Relaxed structures: In0.8125Ga0.1875As0.6875P0.3125/In0.875Ga0.125As0.1875P0.8125 on InP(001)

Each layer is strained to the substrate's lattice, and an alloy is one quasirandom cell.

A superlattice of the two layers (As23Ga7In41P25), relaxed in r2SCAN:
96
Lattice="8.3226 0 0 0 8.3226 0 0 0 35.5263" pbc="T T T"
In 4.167 8.307 0.701
In 8.307 8.258 0.733
In 0.016 4.223 0.797
Ga 4.143 4.195 0.762
P 2.191 4.168 2.145
As 2.085 0.013 2.238
As 6.136 4.264 2.251
As 6.227 8.217 2.299
In 6.227 2.085 3.731
In 2.106 2.154 3.719
In 2.114 6.187 3.688
Ga 6.205 6.236 3.732
As 8.236 6.237 5.124
As 4.244 6.251 5.197
As 0 2.079 5.275
As 4.169 2.072 5.312
In 4.203 4.199 6.793
In 8.278 4.212 6.757
In 0.003 8.264 6.803
In 4.149 8.283 6.838
As 2.068 4.176 8.266
P 2.074 8.299 8.3
As 6.254 4.27 8.389
As 6.238 8.206 8.418
In 2.062 2.052 9.782
In 6.268 2.097 9.826
In 2.094 6.26 9.814
Ga 6.232 6.213 9.877
P 4.247 6.149 11.24
P 8.235 6.239 11.167
P 0.009 2.08 11.278
As 4.162 2.181 11.358
In 0.021 4.197 12.689
Ga 4.152 4.252 12.709
In 4.207 8.247 12.703
In 8.273 8.285 12.671
P 2.187 4.205 14.066
As 6.154 4.262 14.17
As 2.071 8.305 14.164
As 6.249 8.225 14.311
In 2.12 2.155 15.6
In 6.217 2.124 15.696
In 2.095 6.188 15.659
Ga 6.234 6.201 15.686
As 4.257 6.23 17.133
As 8.233 6.197 17.108
As 0.033 2.119 17.176
As 4.139 2.087 17.249
In 8.28 8.3 18.67
In 4.167 4.199 18.76
In 8.321 4.179 18.761
In 4.207 8.28 18.752
P 2.085 4.208 20.222
P 6.243 4.172 20.209
As 2.053 8.27 20.24
P 6.273 8.301 20.239
In 2.098 2.131 21.679
In 6.23 2.098 21.656
In 6.267 6.21 21.717
In 2.054 6.181 21.825
P 4.175 2.093 23.132
As 8.314 2.189 23.223
P 4.201 6.23 23.197
P 8.278 6.119 23.294
In 4.232 0.027 24.601
In 4.188 4.136 24.645
In 8.26 8.303 24.632
Ga 8.29 4.171 24.683
P 1.98 4.165 25.981
P 6.337 4.067 26.073
As 2.091 8.316 26.068
P 6.241 0.102 26.162
In 2.053 2.139 27.519
Ga 6.271 2.11 27.475
In 2.055 6.179 27.532
In 6.264 6.22 27.483
P 4.28 2.119 28.82
P 8.203 2.088 28.891
P 4.175 6.213 28.919
P 8.304 6.24 28.996
In 4.223 0.026 30.298
In 8.254 0.033 30.414
In 4.193 4.142 30.372
In 8.289 4.134 30.412
P 2.095 4.134 31.815
As 2.123 0.03 31.856
P 6.19 0.001 31.909
P 6.224 4.165 31.876
In 6.164 2.109 33.344
In 2.108 6.18 33.326
In 2.154 2.147 33.389
In 6.208 6.217 33.361
As 8.302 2.099 34.821
P 0.008 6.222 34.76
P 4.179 2.21 34.935
P 4.146 6.126 34.87
